Relaxed structures: Fm-3m Ir(100) on Pnma Sb2S3(100)

6 cells of Ir(100) on 1 of Sb2S3(100), with [001] along [010]; the film is strained by +0.2% and −2.4% in the plane and +0.9% along its normal. The learned potential PET-MAD placed the film on the substrate, for up to three pairs of terminations. DFT then relaxed up to 6 Å on each side of the interface, with the rest of the substrate held and the rest of the film rigid, and the same atoms of each slab alone.

The interface (Ir42S24Sb16), relaxed in r2SCAN+rVV10:
82
Lattice="3.8389 0 0 0 11.2201 0 0 0 50.4" pbc="T T F"
S 0.951 2.081 7.652
Sb 2.872 0.428 8.342
S 2.871 4.945 8.393
S 0.956 9.772 9.469
Sb 0.952 3.829 9.58
Sb 2.875 7.598 10.33
S 2.874 1.307 10.613
S 0.954 6.249 11.364
Sb 0.949 10.801 11.705
S 2.873 9.023 12.381
S 0.96 3.47 13.383
Sb 2.879 5.224 14.035
S 2.879 0.681 14.307
S 0.96 6.979 15.156
Sb 0.96 1.948 15.4
Sb 2.879 9.272 16.056
S 2.879 4.241 16.301
S 0.96 10.539 17.15
Sb 0.96 5.997 17.421
S 2.879 7.751 18.074
S 0.96 2.14 19.105
Sb 2.879 0.387 19.757
S 2.879 4.929 20.029
S 0.96 9.851 20.877
Sb 0.96 3.662 21.122
Sb 2.879 7.558 21.778
S 2.879 1.369 22.023
S 0.96 6.291 22.871
Sb 0.96 10.834 23.143
S 2.879 9.08 23.795
S 1.043 3.586 24.785
Sb 3.21 5.508 25.466
S 2.896 0.609 25.781
Sb 0.978 2.017 26.643
S 1.058 7.073 26.553
S 3.076 4.343 27.761
Sb 1.281 5.879 28.816
Sb 0.946 10.298 28.88
S 2.778 8.003 29.333
S 2.598 1.006 29.401
Ir 1.675 9.093 31.104
Ir 3.655 10.978 31.15
Ir 1.627 1.71 31.306
Ir 1.681 5.292 31.329
Ir 3.616 7.159 31.278
Ir 3.599 3.506 31.365
Ir 3.606 9.097 33.122
Ir 1.675 10.966 33.123
Ir 3.605 1.614 33.181
Ir 1.683 3.478 33.211
Ir 3.584 5.359 33.197
Ir 1.674 7.222 33.161
Ir 1.664 1.601 35.117
Ir 3.589 3.475 35.133
Ir 1.67 5.366 35.129
Ir 3.607 7.239 35.102
Ir 1.682 9.104 35.068
Ir 3.589 10.955 35.075
Ir 3.592 1.614 37.036
Ir 1.672 3.484 37.036
Ir 3.592 5.354 37.036
Ir 1.672 7.224 37.036
Ir 3.592 9.094 37.036
Ir 1.672 10.964 37.036
Ir 1.673 1.613 38.982
Ir 3.592 3.483 38.982
Ir 1.673 5.353 38.982
Ir 3.592 7.223 38.982
Ir 1.673 9.093 38.982
Ir 3.592 10.963 38.982
Ir 3.594 1.612 40.923
Ir 1.674 3.482 40.923
Ir 3.594 5.352 40.923
Ir 1.674 7.222 40.923
Ir 3.594 9.092 40.923
Ir 1.674 10.962 40.923
Ir 1.677 1.612 42.772
Ir 3.597 3.482 42.772
Ir 1.677 5.352 42.772
Ir 3.597 7.222 42.772
Ir 1.677 9.092 42.772
Ir 3.597 10.962 42.772

The strained slab of Fm-3m Ir(100) alone (Ir42), relaxed in r2SCAN+rVV10:
42
Lattice="3.8389 0 0 0 11.2201 0 0 0 25.6" pbc="T T F"
Ir 1.684 1.621 7.068
Ir 3.603 3.491 7.068
Ir 1.684 5.361 7.068
Ir 3.603 7.231 7.068
Ir 1.684 9.101 7.068
Ir 3.603 10.971 7.068
Ir 3.603 1.621 8.913
Ir 1.684 3.491 8.913
Ir 3.603 5.361 8.913
Ir 1.684 7.231 8.913
Ir 3.603 9.101 8.913
Ir 1.684 10.971 8.913
Ir 1.684 1.621 10.876
Ir 3.603 3.491 10.876
Ir 1.684 5.361 10.876
Ir 3.603 7.231 10.876
Ir 1.684 9.101 10.876
Ir 3.603 10.971 10.876
Ir 3.603 1.621 12.8
Ir 1.683 3.491 12.8
Ir 3.603 5.361 12.8
Ir 1.683 7.231 12.8
Ir 3.603 9.101 12.8
Ir 1.683 10.971 12.8
Ir 1.684 1.62 14.746
Ir 3.603 3.49 14.746
Ir 1.684 5.36 14.746
Ir 3.603 7.23 14.746
Ir 1.684 9.1 14.746
Ir 3.603 10.97 14.746
Ir 3.605 1.619 16.687
Ir 1.685 3.489 16.687
Ir 3.605 5.359 16.687
Ir 1.685 7.229 16.687
Ir 3.605 9.099 16.687
Ir 1.685 10.969 16.687
Ir 1.688 1.619 18.536
Ir 3.608 3.489 18.536
Ir 1.688 5.359 18.536
Ir 3.608 7.229 18.536
Ir 1.688 9.099 18.536
Ir 3.608 10.969 18.536
